Relaxed crystal structures

TaVC (P3m1), relaxed in r2SCAN:
{"group": "P3m1", "cell": {"a": 3.01, "c": 4.723}, "sites": [["Ta", "1a", 0, 0, 0], ["V", "1b", "1/3", "2/3", 0.4948], ["C", "1c", "2/3", "1/3", 0.7241]]}

Ta2Cr2C3 (C2/m), relaxed in r2SCAN:
{"group": "C2/m", "cell": {"a": 10.331, "b": 3.061, "c": 5.143, "beta": 107.78}, "sites": [["Ta", "4i", 0.3868, 0, 0.1512], ["Cr", "4i", 0.1531, 0, 0.3461], ["C", "2a", 0, 0, 0], ["C", "4i", 0.2439, 0, 0.7455]]}

Ta2Cr2C3 (R-3m), relaxed in r2SCAN:
{"group": "R-3m", "cell": {"a": 3.079, "c": 28.638}, "sites": [["Ta", "6c", 0, 0, 0.2868], ["Cr", "6c", 0, 0, 0.126], ["C", "3a", 0, 0, 0], ["C", "6c", 0, 0, 0.427]]}

Ta2Cr2C3 (R-3m), relaxed in PBEsol:
{"group": "R-3m", "cell": {"a": 3.017, "c": 28.104}, "sites": [["Ta", "6c", 0, 0, 0.2852], ["Cr", "6c", 0, 0, 0.1278], ["C", "3a", 0, 0, 0], ["C", "6c", 0, 0, 0.4294]]}

Ta2Cr2C3 (C2/m), relaxed in PBEsol:
{"group": "C2/m", "cell": {"a": 10.286, "b": 3.001, "c": 5.116, "beta": 109.23}, "sites": [["Ta", "4i", 0.3891, 0, 0.1627], ["Cr", "4i", 0.1556, 0, 0.3414], ["C", "2a", 0, 0, 0], ["C", "4i", 0.2434, 0, 0.7454]]}

Ta3AlC (Cmcm), relaxed in r2SCAN:
{"group": "Cmcm", "cell": {"a": 3.166, "b": 10.97, "c": 8.508}, "sites": [["Ta", "4c", 0, 0.0437, 0.25], ["Ta", "8f", 0, 0.3668, 0.0439], ["Al", "4c", 0, 0.744, 0.25], ["C", "4a", 0, 0, 0]]}

Ta2VC3 (C2/m), relaxed in r2SCAN:
{"group": "C2/m", "cell": {"a": 5.376, "b": 9.331, "c": 5.347, "beta": 109.45}, "sites": [["Ta", "2a", 0, 0, 0], ["Ta", "2d", 0, 0.5, 0.5], ["Ta", "4g", 0, 0.3312, 0], ["V", "4h", 0, 0.1685, 0.5], ["C", "4i", 0.2454, 0, 0.745], ["C", "8j", 0.2492, 0.1681, 0.2542]]}

Ta2VC3 (P-3m1), relaxed in r2SCAN:
{"group": "P-3m1", "cell": {"a": 3.111, "c": 7.509}, "sites": [["V", "1a", 0, 0, 0], ["Ta", "2d", "1/3", "2/3", 0.6772], ["C", "2d", "1/3", "2/3", 0.1575], ["C", "1b", 0, 0, 0.5]]}
